Relaxed surfaces of BiBaSrCs3O6 (C2)

Miller indices refer to the conventional cell with roughly a = 6.5 Å, b = 11.2 Å, c = 7.2 Å, beta = 107.4°. A slab's termination, or an adsorbate's site, needn't be the most stable one. Unless it was free, the lattice is the bulk crystal's, which may come from another functional.

A (001) slab (4 Ba, 4 Bi, 12 Cs, 24 O and 4 Sr atoms), relaxed in r2SCAN:
48
Lattice="6.4908 0 0 0 11.228 0 0 0 30.031" pbc="T T F"
Cs 2.054 11.211 8.336
Cs 1.157 5.327 8.485
Cs 4.289 7.731 8.581
O 3.516 5.555 10.32
O 6.232 7.094 10.324
O 6.377 4.045 10.392
O 2.887 1.473 10.466
O 3.154 9.613 10.458
O 0.389 10.962 10.49
Ba 5.38 1.772 11.233
Sr 2.141 3.608 11.566
Bi 5.336 5.524 11.558
Sr 5.394 9.323 11.646
Ba 2.069 7.436 11.677
Bi 2.141 11.13 11.741
O 4.369 3.969 12.685
O 4.535 7.143 12.724
O 1.223 1.52 12.838
O 0.652 5.461 12.787
O 1.19 9.601 12.932
O 3.978 11.101 12.869
Cs 6.432 3.611 14.841
Cs 3.219 1.81 14.986
Cs 3.234 5.551 15.01
Cs 6.408 7.424 15.045
Cs 6.393 11.165 15.021
Cs 3.195 9.225 15.19
O 1.947 3.987 17.099
O 5.649 5.487 17.162
O 1.913 7.134 17.193
O 2.484 11.075 17.244
O 5.092 1.529 17.307
O 5.258 9.583 17.346
Bi 0.996 5.516 18.29
Ba 1.067 1.822 18.354
Sr 4.233 3.709 18.385
Sr 0.995 9.222 18.465
Bi 4.291 11.138 18.473
Ba 4.246 7.386 18.798
O 2.747 5.348 19.541
O 6.473 3.999 19.573
O 0.249 7.087 19.565
O 3.25 9.659 19.639
O 3.395 1.48 19.707
O 6.111 11.169 19.711
Cs 5.338 2.117 21.45
Cs 1.98 10.941 21.546
Cs 1.082 5.597 21.695

A (10-1) slab (4 Ba, 4 Bi, 12 Cs, 24 O and 4 Sr atoms), relaxed in r2SCAN:
48
Lattice="8.1011 0 0 0 11.228 0 0 0 25.6813" pbc="T T F"
Cs 2.262 5.609 8.01
Cs 2.18 1.79 8.525
Cs 2.297 9.349 8.471
O 4.903 4.166 8.609
O 4.626 11.117 8.605
Ba 6.263 1.81 8.701
O 4.883 7.17 8.803
O 7.774 7.162 8.851
Sr 6.276 9.348 8.886
O 7.854 4.165 8.985
Bi 6.31 5.64 9.067
O 0.037 11.131 9.205
O 6.283 5.547 11.143
O 6.695 1.621 11.269
O 6.631 9.67 11.292
O 1.481 1.637 11.419
Cs 3.884 3.739 11.427
Bi 0.043 11.226 11.375
Cs 4.08 0.024 11.487
Sr 0.01 3.741 11.484
Ba 0.053 7.49 11.529
Cs 3.909 7.544 11.525
O 1.554 9.678 11.547
O 1.749 5.554 12.145
O 8.1 11.168 13.536
O 0.194 4.064 14.134
Ba 1.695 1.876 14.152
Cs 5.94 1.93 14.156
Cs 5.769 5.638 14.194
Sr 1.738 9.355 14.197
Bi 1.705 5.612 14.307
O 0.267 7.251 14.262
Cs 5.965 9.353 14.254
O 3.218 4.056 14.39
O 3.154 7.235 14.413
O 3.566 11.161 14.538
O 1.711 5.517 16.476
Bi 3.539 0.026 16.614
O 1.995 9.779 16.696
O 2.076 1.548 16.83
Sr 3.573 3.734 16.795
O 4.966 1.556 16.878
Ba 3.587 7.424 16.98
O 5.224 5.503 17.077
O 4.946 9.78 17.073
Cs 7.552 3.735 17.211
Cs 7.669 7.404 17.156
Cs 7.587 11.223 17.671

A (131) slab (4 Ba, 4 Bi, 12 Cs, 24 O and 4 Sr atoms), relaxed in r2SCAN with the first 24 atoms held:
48
Lattice="8.9081 0 0 -4.148 10.1809 0 0 0 25.7579" pbc="T T F"
O 3.875 4.29 10.932
O -3.042 7.961 11.323
Cs 8.369 0.221 11.495
O 2.466 0.612 11.455
Sr 4.718 1.922 11.506
Cs 1.053 3.617 11.502
Ba 6.307 5.317 11.509
Cs 2.654 7.017 11.519
Bi -1.017 8.71 11.507
O 0.979 9.558 11.577
O -0.254 6.666 11.673
O 7.081 2.809 12.083
O -1.088 8.645 13.675
O 5.051 2.134 14.065
Bi 7.077 2.883 14.249
Cs 3.406 4.576 14.237
O 6.412 4.967 14.197
Sr -0.245 6.277 14.249
Cs 4.998 7.972 14.244
Cs 1.839 1.191 14.261
O 0.164 3.732 14.319
Ba 1.344 9.671 14.251
O 7.84 0.84 14.415
O 2.118 7.163 14.825
Cs 7.467 2.701 7.941
O 2.062 3.638 8.474
Cs 0.299 6.089 8.458
Cs 1.81 9.543 8.566
O 4.735 10.082 8.585
O 5.933 5.155 8.744
Ba 2.239 0.934 8.789
O 3.321 6.388 8.753
O 4.73 2.373 8.874
Bi 3.96 4.377 8.898
Sr 5.473 7.8 8.883
O -1.025 8.64 9.339
O 7.022 2.811 16.418
Sr 7.96 0.422 16.851
O 0.109 6.549 16.887
Bi 2.113 7.265 16.86
Ba 0.574 3.743 16.997
O 1.43 9.295 17.004
O 4.048 8.067 17.081
O 1.252 1.32 17.181
Cs 4.325 1.979 17.22
O 2.792 5.308 17.187
Cs 5.78 5.527 17.232
Cs -1.512 8.911 17.838

A (001) slab (6 Ba, 6 Bi, 18 Cs, 36 O and 6 Sr atoms), relaxed in r2SCAN with the first 30 atoms held:
72
Lattice="6.4908 0 0 0 11.228 0 0 0 36.8566" pbc="T T F"
Cs 6.436 0.006 15.016
Cs 3.191 1.886 15.016
Cs 6.436 3.726 15.016
Cs 3.191 5.62 15.016
Cs 6.436 7.5 15.016
Cs 3.191 9.34 15.016
O 5.103 1.603 17.243
O 1.992 4.086 17.24
O 5.691 5.535 17.2
O 1.858 7.217 17.243
O 5.237 9.7 17.24
O 2.446 11.149 17.2
Bi 4.254 -0.001 18.428
Ba 1.009 1.867 18.428
Sr 4.254 3.742 18.428
Bi 1.009 5.613 18.428
Ba 4.254 7.481 18.428
Sr 1.009 9.356 18.428
O 3.406 1.603 19.614
O 0.026 4.086 19.616
O 0.16 7.217 19.614
O 3.271 9.7 19.616
O 2.818 5.535 19.656
O 6.063 11.149 19.656
Cs 2.073 0.006 21.841
Cs 5.318 1.886 21.841
Cs 2.073 3.726 21.841
Cs 5.318 5.62 21.841
Cs 2.073 7.5 21.841
Cs 5.318 9.34 21.841
Cs 2.067 0.08 8.304
Cs 1.155 5.357 8.505
Cs 4.29 7.764 8.571
O 3.519 5.612 10.347
O 6.219 7.161 10.339
O 2.89 1.562 10.445
O 6.382 4.124 10.435
O 3.146 9.685 10.42
O 0.382 11.054 10.449
Ba 5.379 1.855 11.266
Sr 2.137 3.677 11.605
Bi 5.336 5.597 11.597
Ba 2.066 7.502 11.643
Sr 5.396 9.404 11.605
Bi 2.134 11.21 11.698
O 4.37 4.054 12.737
O 4.525 7.23 12.746
O 1.229 1.583 12.817
O 0.655 5.548 12.826
O 3.966 11.171 12.836
O 1.175 9.669 12.875
O 4.088 4.055 23.982
O 1.298 5.557 24.021
O 4.034 7.197 24.04
O 4.609 11.162 24.031
O 0.739 1.616 24.111
O 0.894 9.668 24.119
Ba 3.197 1.888 25.213
Bi 3.13 5.596 25.158
Sr 6.359 3.79 25.252
Sr 3.126 9.291 25.252
Bi 6.418 11.211 25.26
Ba 6.376 7.469 25.591
O 2.117 4.071 26.437
O 4.881 5.44 26.407
O 2.373 7.176 26.412
O 5.373 9.738 26.422
O 5.535 1.547 26.518
O 1.744 11.226 26.51
Cs 0.973 2.15 28.285
Cs 4.109 10.971 28.352
Cs 3.197 5.694 28.553
